Relaxed structures from a DFT study of an O vacancy near the interface of HfO2 on Si(001)

They can include metastable forms and reference structures, such as a clean host or a free molecule. Learned potentials proposed many of the starting structures, and made any amorphous part.

A reaction's end (H5Hf39O89Si104, charge +1), relaxed in r2SCAN:
237
Lattice="10.8885 0 0 0 10.8885 0 -0.3885 -0.5417 31.6355" pbc="T T T"
O 1.293 9.307 0.147
O 1.185 4.107 0.246
Si 7.611 8.339 0.363
Si 0.151 10.463 0.405
Si 5.325 10.666 0.419
Si 2.411 3.046 0.515
Si 10.874 5.156 0.645
Si 7.424 3.142 0.722
Si 5.812 4.941 0.715
Si 2.364 8.185 0.68
Si 1.238 1.285 1.672
Si 9.302 9.444 1.67
Si 6.513 1.294 1.822
Si 9.293 3.988 1.902
Si 3.96 4.072 1.921
Si 6.679 6.757 1.889
Si 3.901 9.459 1.877
Si 1.13 6.707 1.973
Si 10.712 2.565 3.133
Si 7.988 10.823 3.097
Si 2.533 -0.023 3.177
Si 5.261 8.081 3.224
Si 10.602 8.112 3.188
Si 5.196 2.613 3.272
Si 2.571 5.399 3.275
Si 8.036 5.426 3.283
Si 9.335 1.259 4.526
Si 1.171 3.971 4.53
Si 1.132 9.479 4.513
Si 6.645 9.471 4.524
Si 3.858 1.272 4.628
Si 6.609 4.016 4.564
Si 3.894 6.759 4.625
Si 9.363 6.76 4.647
Si 5.27 -0.09 5.92
Si 10.672 -0.085 5.919
Si 7.983 2.638 5.899
Si 10.735 5.353 5.927
Si 2.493 8.121 5.917
Si 7.964 8.119 5.943
Si 2.502 2.646 5.955
Si 5.248 5.363 5.952
Si 1.136 1.279 7.29
Si 6.621 1.28 7.29
Si 3.877 4.003 7.319
Si 9.343 4 7.264
Si 1.18 6.724 7.309
Si 6.61 6.742 7.29
Si 3.886 9.45 7.273
Si 9.328 9.454 7.316
Si 2.522 -0.079 8.62
Si 10.681 2.649 8.65
Si 7.986 5.37 8.615
Si 5.226 8.079 8.645
Si 7.965 -0.079 8.681
Si 5.251 2.629 8.664
Si 2.528 5.367 8.694
Si 10.686 8.077 8.666
Si 3.857 1.261 10.012
Si 9.334 1.3 10.025
Si 1.146 3.989 10.042
Si 6.632 4.026 9.986
Si 3.909 6.722 10.048
Si 9.325 6.698 10.024
Si 1.191 9.444 9.997
Si 6.572 9.434 10.023
Si 10.738 -0.059 11.342
Si 5.19 -0.104 11.389
Si 2.513 2.619 11.396
Si 7.981 2.691 11.365
Si 5.273 5.336 11.39
Si 10.682 5.353 11.416
Si 7.912 8.026 11.362
Si 2.536 8.089 11.385
Si 6.528 1.368 12.639
Si 9.331 9.432 12.573
Si 3.9 3.97 12.739
Si 1.214 6.699 12.739
Si 1.175 1.268 12.806
Si 9.325 4.006 12.819
Si 6.59 6.667 12.819
Si 3.859 9.415 12.82
Si 7.948 -0.027 13.784
Si 10.664 8.091 13.953
Si 2.599 5.324 14.126
Si 2.528 -0.081 14.215
Si 5.202 2.619 14.163
Si -0.138 2.682 14.178
Si 7.941 5.312 14.237
Si 5.186 7.995 14.182
Si 6.663 9.525 15.151
Si 9.212 1.26 15.251
Si 9.448 6.708 15.406
Si 1.102 9.359 15.425
Si 3.89 1.27 15.642
Si 1.308 3.991 15.586
Si 6.506 3.958 15.637
Si 3.872 6.613 15.685
Si 8.118 8.295 16.434
Si 10.309 10.563 16.511
Si 5.553 -0.049 16.727
Si 7.659 2.234 16.729
Si 0.321 5.815 16.708
Si 1.952 7.565 16.674
Si 2.714 2.753 17.136
Si 5.031 5.059 17.205
O 9.174 9.46 17.201
O 6.658 1.046 17.337
O 7.013 7.577 17.356
O 3.942 3.853 17.813
H 8.362 2.815 17.916
O 10.559 0.454 17.959
O 5.053 9.849 17.965
H 2.116 7.976 18.088
O -0.038 5.455 18.25
O 5.689 5.696 18.575
H 9.824 2.703 18.713
Hf 5.997 7.989 19.01
Hf 1.118 1.365 19.29
Hf 9.217 10.27 19.264
O 10.521 2.869 19.375
O 7.713 9.018 19.396
O 1.749 10.365 19.39
O 3.944 7.945 19.576
Hf 3.751 10.054 19.66
O 4.335 1.162 19.845
O 8.587 6.204 19.832
O 8.102 0.95 19.895
Hf 10.114 4.99 20.003
O 6.039 3.066 20.077
Hf 4.001 3.318 20.162
O 10.127 8.826 20.293
O 2.565 4.737 20.451
Hf 6.879 4.991 20.48
O 8.599 3.785 20.647
O 5.512 9.827 20.642
O 10.572 0.48 20.68
Hf 6.236 0.987 20.761
O 2.05 2.225 20.797
O 6.546 7.165 20.756
O 4.882 5.126 21.097
Hf 3.362 6.705 21.134
Hf 8.389 7.938 21.187
Hf 9.203 1.99 21.424
O 0.418 5.352 21.531
Hf 0.856 9.651 21.465
O 1.553 7.736 21.562
O 2.918 10.199 21.555
O 7.697 9.925 21.872
O 7.332 1.97 22.214
O 4.006 2.954 22.206
Hf 1.745 3.9 22.249
O 4.439 7.779 22.334
O -0.16 2.866 22.424
O 9.186 6.408 22.379
O 6.965 4.938 22.518
O 5.253 0.539 22.635
Hf 3.223 0.882 22.776
O 10.242 8.81 22.849
Hf 5.747 9.177 22.765
O 3.075 5.523 22.931
Hf 0.208 6.832 23.001
O 1.115 -0.161 23.227
Hf 5.035 4.591 23.227
O 7.47 8.014 23.249
O 9.293 0.819 23.35
O 2.055 2.321 23.599
Hf 8.663 9.809 23.732
O 0.901 5.101 24.048
Hf 7.894 6.05 24.019
Hf 6.79 1.536 24.137
Hf 0.244 1.563 24.06
O 1.67 7.795 24.332
O 5.924 3.268 24.419
O 6.726 10.405 24.389
O 3.343 -0.198 24.484
O 5.786 6.042 24.496
O 9.971 6.713 24.825
O 5.02 8.648 24.763
Hf 2.651 6.063 24.966
O 3.684 4.311 25.083
O 8.59 4.463 25.22
Hf 1.668 9.625 25.283
O 0.305 2.931 25.512
O 5.178 1.347 25.64
O 8.879 9.664 25.713
O 0.748 0.472 25.751
O 8.035 1.565 25.755
Hf 10.571 4.869 25.772
O 7.704 7.087 25.836
Hf 4.79 10.297 25.943
Hf 5.731 7.296 26.097
Hf 4.451 3.06 26.384
O 3.716 6.898 26.483
O 1.458 5.744 26.561
Hf 9.45 7.816 26.586
O 0.37 8.784 26.703
O 3.053 9.551 26.786
Hf 7.871 3.324 26.884
O 6.015 4.227 26.894
O 6.251 9.223 27.059
Hf 8.051 -0.113 27.343
Hf 0.536 1.878 27.346
O 2.571 2.731 27.318
O 9.854 3.443 27.351
O 9.939 6.045 27.515
O 9.859 0.556 27.855
O 4.534 0.316 27.974
O 7.14 1.712 28.03
O 6.17 6.757 28.103
Hf 2.454 6.74 28.16
O 8.949 8.952 28.218
O 1.47 0.273 28.534
O 3.761 5.301 28.642
O 4.794 2.963 28.745
Hf -0.042 9.778 28.708
O 7.887 4.339 28.751
Hf 5.924 4.913 28.896
Hf 3.133 9.981 28.856
Hf 10.194 4.678 29.029
O 1.638 8.52 29.001
O 0.606 3.02 29.075
Hf 2.585 3.645 29.145
O 4.301 8.36 29.145
O 6.952 -0.446 29.207
O 1.292 5.415 29.186
Hf 6.309 8.486 29.197
Hf 5.683 1.183 29.3
O 7.446 7.326 30.46
O 10.232 10.283 30.523
O 4.398 -0.1 30.611
O 2.812 2.427 30.722
O 5.359 4.844 30.791
H 7.229 2.265 30.867
O 9.81 5.135 30.908
H 2.632 6.975 31.154
O 6.037 8.965 31.536

A reaction's end (H5Hf39O89Si104, charge +1), relaxed in r2SCAN:
237
Lattice="10.8885 0 0 0 10.8885 0 -0.3885 -0.5417 31.6355" pbc="T T T"
O 1.294 9.301 0.152
O 1.181 4.099 0.25
Si 7.611 8.332 0.374
Si 0.144 10.45 0.412
Si 5.324 10.65 0.429
Si 2.412 3.044 0.519
Si 10.871 5.151 0.646
Si 7.416 3.136 0.723
Si 5.808 4.939 0.707
Si 2.36 8.177 0.692
Si 1.232 1.282 1.67
Si 9.296 9.438 1.683
Si 6.505 1.29 1.827
Si 9.285 3.987 1.902
Si 3.956 4.075 1.924
Si 6.671 6.751 1.892
Si 3.895 9.453 1.888
Si 1.12 6.702 1.981
Si 10.705 2.563 3.134
Si 7.98 10.822 3.106
Si 2.523 -0.025 3.182
Si 5.255 8.076 3.232
Si 10.594 8.107 3.2
Si 5.188 2.612 3.276
Si 2.564 5.396 3.282
Si 8.027 5.421 3.288
Si 9.327 1.261 4.532
Si 1.161 3.971 4.536
Si 1.123 9.478 4.522
Si 6.635 9.471 4.533
Si 3.846 1.274 4.633
Si 6.6 4.014 4.572
Si 3.884 6.759 4.634
Si 9.35 6.758 4.657
Si 5.258 -0.088 5.928
Si 10.662 -0.083 5.926
Si 7.974 2.639 5.908
Si 10.724 5.352 5.937
Si 2.484 8.122 5.927
Si 2.49 2.647 5.963
Si 5.238 5.363 5.96
Si 7.952 8.12 5.954
Si 1.122 1.283 7.299
Si 6.608 1.284 7.298
Si 3.865 4.005 7.327
Si 9.33 4.002 7.277
Si 1.167 6.728 7.318
Si 6.595 6.746 7.301
Si 3.872 9.454 7.284
Si 9.315 9.459 7.325
Si 2.507 -0.074 8.631
Si 7.972 5.375 8.626
Si 7.95 -0.074 8.691
Si 5.238 2.635 8.674
Si 10.666 2.649 8.664
Si 2.516 5.37 8.703
Si 5.211 8.083 8.658
Si 10.671 8.082 8.676
Si 3.841 1.268 10.021
Si 9.316 1.302 10.042
Si 6.614 4.036 9.997
Si 9.309 6.707 10.035
Si 6.558 9.44 10.034
Si 1.172 9.453 10.009
Si 1.13 3.996 10.051
Si 3.89 6.728 10.062
Si 5.173 -0.099 11.396
Si 10.715 -0.06 11.364
Si 2.497 2.626 11.405
Si 7.963 2.702 11.378
Si 5.261 5.35 11.406
Si 10.666 5.362 11.425
Si 7.898 8.035 11.377
Si 2.51 8.094 11.396
Si 6.509 1.375 12.645
Si 9.312 9.43 12.609
Si 3.879 3.986 12.745
Si 1.153 1.278 12.814
Si 9.308 4.024 12.829
Si 1.183 6.712 12.759
Si 6.58 6.683 12.841
Si 3.84 9.416 12.823
Si 7.929 -0.012 13.802
Si 10.63 8.08 14.008
Si 2.579 5.346 14.131
Si 2.501 -0.088 14.209
Si 5.184 2.636 14.161
Si -0.161 2.697 14.185
Si 5.168 8.009 14.2
Si 7.936 5.331 14.262
Si 6.633 9.553 15.171
Si 9.185 1.287 15.264
Si 1.081 9.368 15.448
Si 9.416 6.71 15.504
Si 3.854 1.278 15.61
Si 1.279 4.022 15.583
Si 6.5 3.967 15.628
Si 3.851 6.622 15.701
Si 8.071 8.332 16.478
Si 10.292 10.597 16.518
Si 5.523 0.014 16.728
Si 1.944 7.585 16.707
Si 7.661 2.28 16.765
Si 0.326 5.819 16.794
Si 2.673 2.742 17.089
Si 5.026 5.051 17.191
O 9.143 9.507 17.212
O 6.62 1.103 17.347
O 6.925 7.663 17.398
O 3.966 3.782 17.751
H 8.381 2.833 17.94
O 10.557 0.49 17.961
O 5 9.962 17.996
H 2.136 8.011 18.115
O 0.121 5.414 18.371
O 5.673 5.645 18.583
Hf 5.983 8.153 19.072
Hf 0.977 1.572 19.288
H 1.971 5.239 19.278
Hf 9.225 10.324 19.272
O 7.748 9.047 19.407
O 1.731 10.535 19.468
O 3.933 8.107 19.629
O 10.434 2.882 19.692
Hf 3.702 10.206 19.677
O 2.798 5.22 19.782
O 8.575 6.217 19.762
O 8.074 0.976 19.893
O 4.285 1.278 19.906
O 5.991 3.127 20.054
Hf 3.985 3.456 20.06
Hf 10.09 4.927 20.072
O 10.19 8.839 20.192
Hf 6.844 5.077 20.429
O 2.044 2.678 20.594
O 5.529 9.931 20.64
O 10.548 0.487 20.743
Hf 6.237 1.113 20.732
O 8.481 3.863 20.701
O 6.546 7.232 20.774
O 4.808 5.152 21.111
Hf 8.508 7.895 21.139
Hf 3.394 6.839 21.154
Hf 9.232 2.085 21.352
O 0.642 5.246 21.445
O 1.569 7.762 21.545
Hf 0.815 9.67 21.455
O 2.849 10.335 21.634
O 7.803 9.839 21.845
O 7.345 2.032 22.177
O 3.887 3.014 22.21
O 9.286 6.22 22.26
Hf 1.748 3.781 22.431
O 4.461 7.876 22.369
O 6.92 4.983 22.491
O -0.176 2.839 22.558
O 5.356 0.574 22.656
O 10.168 8.617 22.672
Hf 5.893 9.171 22.716
Hf 3.387 0.867 22.869
O 3.032 5.527 22.881
Hf 0.269 6.741 22.939
Hf 5.037 4.571 23.216
O 7.561 7.928 23.228
O 9.185 0.834 23.401
O 0.845 10.478 23.394
O 1.999 2.115 23.6
Hf 8.762 9.754 23.697
Hf 7.923 6 23.979
Hf 0.157 1.444 24.124
Hf 6.913 1.493 24.098
O 0.912 5.015 24.057
O 1.656 7.723 24.321
O 6.846 10.36 24.299
O 5.914 3.188 24.352
O 3.324 -0.267 24.495
O 5.778 5.998 24.505
O 9.981 6.652 24.768
O 5.111 8.657 24.761
O 3.659 4.234 25.03
Hf 2.667 6.028 24.963
O 8.594 4.404 25.213
Hf 1.636 9.562 25.287
O 0.305 2.869 25.523
O 5.212 1.28 25.618
O 8.939 9.624 25.689
O 0.789 0.432 25.824
O 8.069 1.517 25.798
Hf 10.568 4.814 25.767
O 7.726 7.032 25.81
Hf 4.777 10.25 25.97
Hf 5.763 7.273 26.078
Hf 4.474 3.003 26.346
O 1.475 5.708 26.545
O 3.736 6.874 26.453
Hf 9.46 7.771 26.566
O 0.393 8.707 26.714
O 3.056 9.511 26.805
Hf 7.887 3.285 26.909
O 6.02 4.171 26.872
O 6.287 9.213 27.056
Hf 8.063 -0.145 27.338
O 2.599 2.694 27.311
Hf 0.556 1.841 27.374
O 9.872 3.409 27.368
O 9.954 6.002 27.494
O 9.872 0.513 27.872
O 4.539 0.289 27.985
O 7.154 1.68 28.049
Hf 2.467 6.725 28.141
O 6.191 6.731 28.088
O 8.96 8.903 28.198
O 1.474 0.238 28.575
O 3.777 5.286 28.618
O 7.886 4.314 28.748
Hf -0.039 9.735 28.724
O 4.808 2.935 28.751
Hf 5.925 4.886 28.883
Hf 3.141 9.951 28.874
Hf 10.231 4.66 29.03
O 1.649 8.484 29.014
O 0.64 3.005 29.086
Hf 2.621 3.623 29.134
O 4.319 8.329 29.139
O 6.966 -0.476 29.214
O 1.314 5.402 29.174
Hf 6.327 8.458 29.196
Hf 5.694 1.153 29.311
O 7.457 7.316 30.472
O 10.215 10.246 30.525
O 4.396 -0.124 30.616
O 2.825 2.429 30.731
O 5.362 4.84 30.78
H 7.226 2.255 30.869
O 9.822 5.127 30.898
H 2.631 6.963 31.169
O 6.036 8.951 31.545

A reaction's end (H5Hf39O89Si104, charge +1), relaxed in r2SCAN:
237
Lattice="10.8885 0 0 0 10.8885 0 -0.3885 -0.5417 31.6355" pbc="T T T"
O 1.31 9.33 0.148
O 1.19 4.13 0.255
Si 7.63 8.361 0.376
Si 0.155 10.474 0.404
Si 5.345 10.689 0.418
Si 2.407 3.06 0.528
Si 10.871 5.174 0.645
Si 7.434 3.162 0.724
Si 5.82 4.959 0.719
Si 2.377 8.203 0.678
Si 1.236 1.301 1.673
Si 9.315 9.463 1.682
Si 6.524 1.317 1.826
Si 9.298 4.008 1.908
Si 3.966 4.091 1.921
Si 6.687 6.777 1.891
Si 3.915 9.481 1.869
Si 1.134 6.729 1.965
Si 8 -0.039 3.099
Si 10.718 2.585 3.134
Si 2.543 -0.003 3.169
Si 5.27 8.105 3.22
Si 10.615 8.133 3.191
Si 5.207 2.637 3.271
Si 2.578 5.423 3.267
Si 8.044 5.449 3.284
Si 9.344 1.284 4.528
Si 1.18 3.996 4.522
Si 1.145 9.503 4.51
Si 6.654 9.496 4.518
Si 3.866 1.296 4.62
Si 6.618 4.041 4.563
Si 3.902 6.785 4.617
Si 9.372 6.784 4.645
Si 5.28 -0.064 5.911
Si 10.685 -0.059 5.913
Si 2.512 2.673 5.944
Si 7.993 2.665 5.896
Si 5.257 5.392 5.944
Si 10.746 5.378 5.92
Si 2.505 8.148 5.911
Si 7.974 8.146 5.935
Si 1.148 1.309 7.279
Si 6.628 1.307 7.28
Si 3.886 4.031 7.306
Si 9.354 4.029 7.257
Si 1.19 6.752 7.298
Si 6.62 6.772 7.281
Si 3.897 9.479 7.264
Si 9.338 9.482 7.306
Si 2.535 -0.046 8.608
Si 5.26 2.661 8.649
Si 10.694 2.678 8.638
Si 7.998 5.403 8.604
Si 5.239 8.111 8.634
Si 7.974 -0.051 8.668
Si 2.54 5.396 8.679
Si 10.695 8.105 8.653
Si 3.87 1.295 9.999
Si 9.344 1.329 10.007
Si 1.159 4.022 10.027
Si 6.641 4.059 9.966
Si 9.335 6.732 10.014
Si 3.919 6.752 10.03
Si 1.198 9.478 9.976
Si 6.584 9.465 10.013
Si 10.74 -0.034 11.324
Si 7.992 2.724 11.34
Si 5.206 -0.066 11.374
Si 2.526 2.652 11.381
Si 5.29 5.372 11.371
Si 10.695 5.384 11.399
Si 2.545 8.127 11.355
Si 7.925 8.061 11.355
Si 6.559 1.397 12.624
Si 9.337 9.47 12.574
Si 3.919 4.005 12.715
Si 1.218 6.75 12.71
Si 1.177 1.298 12.777
Si 9.33 4.039 12.791
Si 6.604 6.7 12.807
Si 3.869 9.448 12.787
Si 7.97 0.015 13.801
Si 10.668 8.124 13.947
Si -0.158 2.692 14.145
Si 5.248 2.67 14.132
Si 2.63 5.397 14.074
Si 2.517 -0.066 14.174
Si 7.96 5.341 14.22
Si 5.2 8.045 14.152
Si 6.67 9.562 15.148
Si 9.217 1.297 15.294
Si 9.448 6.744 15.403
Si 1.103 9.392 15.419
Si 1.259 4.091 15.472
Si 3.948 1.248 15.553
Si 6.551 3.987 15.633
Si 3.894 6.677 15.651
Si 8.102 8.317 16.437
Si 10.32 10.586 16.54
Si 5.56 -0.041 16.748
Si 0.326 5.867 16.707
Si 1.972 7.605 16.66
Si 7.672 2.269 16.793
Si 2.873 2.949 16.78
Si 5.074 5.138 17.148
O 9.171 9.475 17.198
O 6.64 1.072 17.346
O 6.985 7.605 17.343
O 3.943 3.925 17.643
O 10.596 0.423 18.001
H 2.159 2.277 17.983
H 8.379 2.815 17.978
O 5.012 9.856 17.954
H 2.15 8.024 18.069
O -0.002 5.431 18.227
O 5.668 5.724 18.559
Hf 5.966 7.989 19.024
Hf 9.206 10.228 19.278
O 7.706 8.994 19.389
Hf 0.92 1.368 19.514
O 1.694 10.315 19.515
O 3.913 7.914 19.583
O 10.594 2.884 19.709
Hf 3.702 10.031 19.686
O 4.356 1.119 19.834
O 8.584 6.171 19.841
O 8.112 0.917 19.895
Hf 10.13 4.896 19.97
O 6.042 3.043 20.056
Hf 4.033 3.233 20.299
O 10.117 8.794 20.309
O 2.542 4.612 20.47
Hf 6.869 4.98 20.48
O 5.498 9.763 20.616
O 8.545 3.806 20.695
O 6.526 7.146 20.748
O 10.528 0.43 20.771
Hf 6.26 0.904 20.763
O 2.146 2.062 20.94
O 4.863 5.085 21.111
Hf 3.364 6.648 21.148
Hf 8.384 7.882 21.18
Hf 9.197 2.038 21.404
O 0.383 5.319 21.53
Hf 0.888 9.584 21.484
O 1.55 7.673 21.582
O 2.968 10.11 21.61
O 7.652 9.914 21.872
O 7.313 1.949 22.193
O 4.096 2.887 22.279
Hf 1.684 3.862 22.272
O 4.437 7.708 22.341
O 9.167 6.39 22.407
O -0.196 2.852 22.519
O 6.945 4.957 22.523
O 5.253 0.478 22.631
Hf 3.213 0.859 22.779
Hf 5.723 9.144 22.77
O 3.058 5.458 22.94
O 10.23 8.779 22.861
Hf 0.184 6.796 23.012
O 1.116 -0.188 23.225
O 7.448 7.995 23.245
Hf 5.052 4.565 23.269
O 9.258 0.798 23.373
O 2.049 2.297 23.628
Hf 8.647 9.788 23.725
Hf 7.878 6.041 24.033
Hf 0.23 1.517 24.079
Hf 6.795 1.515 24.117
O 0.884 5.069 24.054
O 1.663 7.76 24.344
O 6.022 3.281 24.44
O 6.707 10.381 24.418
O 3.324 -0.229 24.498
O 5.765 6.033 24.521
O 9.96 6.686 24.839
O 4.997 8.626 24.764
Hf 2.642 6.023 24.966
O 3.697 4.273 25.103
O 8.58 4.449 25.219
Hf 1.674 9.591 25.297
O 0.293 2.892 25.532
O 5.142 1.355 25.593
O 8.889 9.642 25.707
O 0.742 0.428 25.773
O 8.026 1.536 25.758
Hf 10.549 4.831 25.779
O 7.684 7.078 25.847
Hf 4.799 10.296 25.924
Hf 5.708 7.289 26.114
Hf 4.419 3.023 26.426
O 3.692 6.868 26.49
O 1.442 5.698 26.556
Hf 9.439 7.796 26.588
O 0.374 8.738 26.731
O 3.068 9.521 26.795
Hf 7.831 3.311 26.855
O 5.977 4.217 26.907
O 6.252 9.223 27.057
Hf 8.04 -0.119 27.325
O 2.542 2.716 27.342
Hf 0.512 1.851 27.36
O 9.813 3.408 27.351
O 9.921 6.016 27.514
O 9.848 0.525 27.864
O 4.521 0.336 27.953
O 7.114 1.71 28.01
Hf 2.393 6.705 28.146
O 6.156 6.753 28.116
O 8.929 8.928 28.221
O 1.459 0.248 28.545
O 7.863 4.332 28.745
O 3.72 5.301 28.669
Hf -0.046 9.752 28.711
O 4.769 2.964 28.763
Hf 3.143 9.962 28.843
Hf 5.898 4.91 28.895
Hf 10.133 4.648 29.026
O 1.655 8.497 29.011
O 0.566 2.999 29.085
O 6.956 -0.433 29.202
Hf 2.543 3.64 29.161
O 1.244 5.394 29.186
O 4.362 8.413 29.198
Hf 6.356 8.492 29.198
Hf 5.669 1.182 29.292
O 7.481 7.342 30.481
O 10.22 10.271 30.523
O 4.415 -0.063 30.624
O 2.796 2.427 30.733
O 5.364 4.862 30.798
H 7.242 2.285 30.871
O 9.788 5.129 30.911
H 2.642 6.987 31.156
O 6.069 8.995 31.552

A reaction's end (H5Hf39O89Si104, charge +1), relaxed in r2SCAN:
237
Lattice="10.8885 0 0 0 10.8885 0 -0.3885 -0.5417 31.6355" pbc="T T T"
O 1.289 9.307 0.145
O 1.183 4.115 0.25
Si 7.615 8.346 0.367
Si 0.148 10.464 0.404
Si 5.332 10.677 0.413
Si 2.404 3.048 0.525
Si 10.868 5.16 0.648
Si 7.422 3.147 0.723
Si 5.81 4.947 0.718
Si 2.362 8.188 0.676
Si 1.232 1.286 1.673
Si 9.302 9.447 1.674
Si 6.513 1.299 1.824
Si 9.29 3.991 1.905
Si 3.958 4.075 1.923
Si 6.678 6.762 1.89
Si 3.903 9.465 1.867
Si 1.129 6.711 1.972
Si 10.707 2.565 3.134
Si 7.986 10.826 3.098
Si 2.532 -0.023 3.173
Si 5.257 8.085 3.22
Si 10.601 8.114 3.188
Si 5.194 2.616 3.272
Si 2.567 5.401 3.275
Si 8.032 5.428 3.284
Si 9.331 1.259 4.529
Si 1.168 3.972 4.528
Si 1.131 9.48 4.512
Si 6.641 9.472 4.522
Si 3.855 1.272 4.625
Si 6.606 4.017 4.565
Si 3.891 6.761 4.623
Si 9.361 6.761 4.646
Si 5.266 -0.091 5.917
Si 10.67 -0.086 5.917
Si 7.978 2.638 5.899
Si 10.731 5.352 5.925
Si 2.489 8.12 5.916
Si 7.96 8.118 5.94
Si 2.497 2.645 5.952
Si 5.243 5.363 5.95
Si 1.132 1.278 7.287
Si 6.614 1.278 7.288
Si 3.872 4.001 7.316
Si 9.339 3.999 7.262
Si 1.175 6.723 7.306
Si 6.607 6.741 7.287
Si 3.882 9.449 7.27
Si 9.325 9.452 7.314
Si 2.518 -0.082 8.617
Si 10.675 2.645 8.646
Si 7.981 5.367 8.612
Si 5.221 8.075 8.64
Si 7.958 -0.083 8.676
Si 5.243 2.626 8.662
Si 2.522 5.363 8.69
Si 10.68 8.073 8.664
Si 3.848 1.257 10.013
Si 9.325 1.296 10.018
Si 1.139 3.985 10.038
Si 6.627 4.021 9.98
Si 3.905 6.716 10.041
Si 9.32 6.693 10.022
Si 1.187 9.44 9.991
Si 6.566 9.429 10.018
Si 10.729 -0.064 11.331
Si 5.186 -0.11 11.384
Si 2.5 2.613 11.396
Si 7.972 2.684 11.363
Si 5.267 5.327 11.383
Si 10.674 5.343 11.413
Si 7.903 8.019 11.358
Si 2.533 8.084 11.376
Si 6.521 1.359 12.639
Si 9.324 9.428 12.563
Si 3.896 3.96 12.733
Si 1.211 6.691 12.727
Si 1.151 1.264 12.801
Si 9.315 3.997 12.817
Si 6.583 6.655 12.814
Si 3.855 9.409 12.812
Si 7.952 -0.028 13.782
Si 10.658 8.082 13.933
Si 2.597 5.318 14.114
Si 2.511 -0.088 14.193
Si 5.191 2.606 14.164
Si -0.165 2.668 14.188
Si 7.928 5.297 14.236
Si 5.18 7.983 14.175
Si 6.678 9.502 15.133
Si 9.181 1.252 15.284
Si 9.45 6.694 15.384
Si 1.095 9.351 15.4
Si 3.857 1.254 15.631
Si 6.5 3.932 15.641
Si 1.304 3.982 15.566
Si 3.869 6.602 15.681
Si 8.142 8.284 16.424
Si 10.326 10.562 16.51
Si 5.518 -0.101 16.682
Si 0.322 5.805 16.683
Si 1.945 7.562 16.651
Si 7.625 2.215 16.784
Si 2.687 2.757 17.142
Si 5.024 5.037 17.198
O 9.194 9.444 17.196
O 6.546 1.046 17.36
O 7.048 7.558 17.353
O 3.934 3.838 17.818
O 5.009 9.794 17.922
O 10.606 0.426 17.961
H 8.331 2.749 17.975
H 2.089 7.99 18.064
O -0.028 5.437 18.222
O 5.698 5.675 18.559
H 4.919 1.353 18.705
Hf 6.012 7.979 18.981
Hf 1.053 1.446 19.332
Hf 9.262 10.243 19.258
O 7.713 9.026 19.392
O 4.437 1.141 19.525
O 1.722 10.352 19.451
O 3.926 7.888 19.553
Hf 3.686 9.91 19.631
O -0.229 2.881 19.742
O 8.153 0.925 19.875
O 8.605 6.183 19.873
Hf 10.158 4.901 19.966
O 6.019 3.01 20.107
Hf 3.988 3.339 20.24
O 10.121 8.802 20.319
O 2.525 4.707 20.483
Hf 6.882 4.977 20.461
O 8.56 3.792 20.632
O 5.469 9.83 20.606
O 10.58 0.445 20.703
O 6.529 7.151 20.716
Hf 6.366 0.905 20.807
O 2.247 2.077 20.842
O 4.866 5.114 21.088
Hf 3.349 6.681 21.162
Hf 8.376 7.891 21.158
Hf 9.297 2.044 21.357
O 0.385 5.36 21.543
Hf 0.884 9.671 21.458
O 2.985 10.211 21.543
O 1.567 7.742 21.569
O 7.603 10.002 21.878
O 7.403 1.959 22.201
O 4.046 2.961 22.258
Hf 1.705 3.909 22.292
O 4.446 7.765 22.319
O 9.179 6.443 22.422
O -0.162 2.888 22.517
O 6.96 4.986 22.501
O 5.253 0.567 22.604
Hf 3.215 0.91 22.783
Hf 5.711 9.201 22.776
O 3.073 5.515 22.945
O 10.251 8.838 22.87
Hf 0.202 6.851 23.005
O 1.158 -0.137 23.209
Hf 5.059 4.597 23.247
O 7.442 8.04 23.208
O 9.319 0.794 23.356
O 2.054 2.338 23.627
Hf 8.648 9.815 23.713
Hf 7.889 6.071 24.024
Hf 0.241 1.546 24.087
Hf 6.819 1.562 24.117
O 0.904 5.105 24.051
O 1.685 7.793 24.341
O 6.026 3.314 24.406
O 6.689 10.43 24.415
O 3.359 -0.202 24.481
O 5.781 6.063 24.507
O 9.984 6.721 24.838
O 5.008 8.653 24.763
Hf 2.656 6.058 24.978
O 3.71 4.307 25.1
O 8.589 4.488 25.222
Hf 1.695 9.624 25.291
O 0.304 2.929 25.532
O 5.158 1.4 25.605
O 8.048 1.577 25.747
O 8.882 9.68 25.695
O 0.773 0.466 25.769
Hf 10.565 4.87 25.778
O 7.699 7.126 25.822
Hf 4.82 10.333 25.923
Hf 5.724 7.316 26.106
Hf 4.426 3.06 26.434
O 3.71 6.901 26.494
O 1.457 5.737 26.566
Hf 9.457 7.831 26.577
O 0.382 8.786 26.71
O 3.08 9.559 26.784
Hf 7.853 3.339 26.865
O 5.998 4.239 26.904
O 6.257 9.243 27.057
Hf 8.055 -0.101 27.331
O 2.555 2.747 27.348
Hf 0.527 1.885 27.36
O 9.834 3.449 27.352
O 9.93 6.056 27.514
O 9.862 0.56 27.857
O 4.539 0.352 27.957
O 7.133 1.724 28.011
O 6.172 6.771 28.105
Hf 2.433 6.74 28.163
O 8.949 8.964 28.21
O 1.473 0.28 28.543
O 7.879 4.352 28.749
O 3.745 5.314 28.661
Hf -0.034 9.784 28.709
O 4.789 2.979 28.76
Hf 3.149 9.992 28.841
Hf 5.917 4.93 28.9
Hf 10.16 4.686 29.029
O 1.654 8.529 29.002
O 0.583 3.031 29.086
O 6.962 -0.426 29.204
Hf 2.559 3.663 29.171
O 1.27 5.425 29.193
O 4.331 8.394 29.161
Hf 6.333 8.503 29.198
Hf 5.689 1.198 29.298
O 7.459 7.334 30.464
O 10.229 10.283 30.521
O 4.412 -0.077 30.608
O 2.801 2.43 30.73
O 5.359 4.857 30.797
H 7.23 2.272 30.867
O 9.797 5.136 30.914
H 2.628 6.976 31.15
O 6.05 8.979 31.536
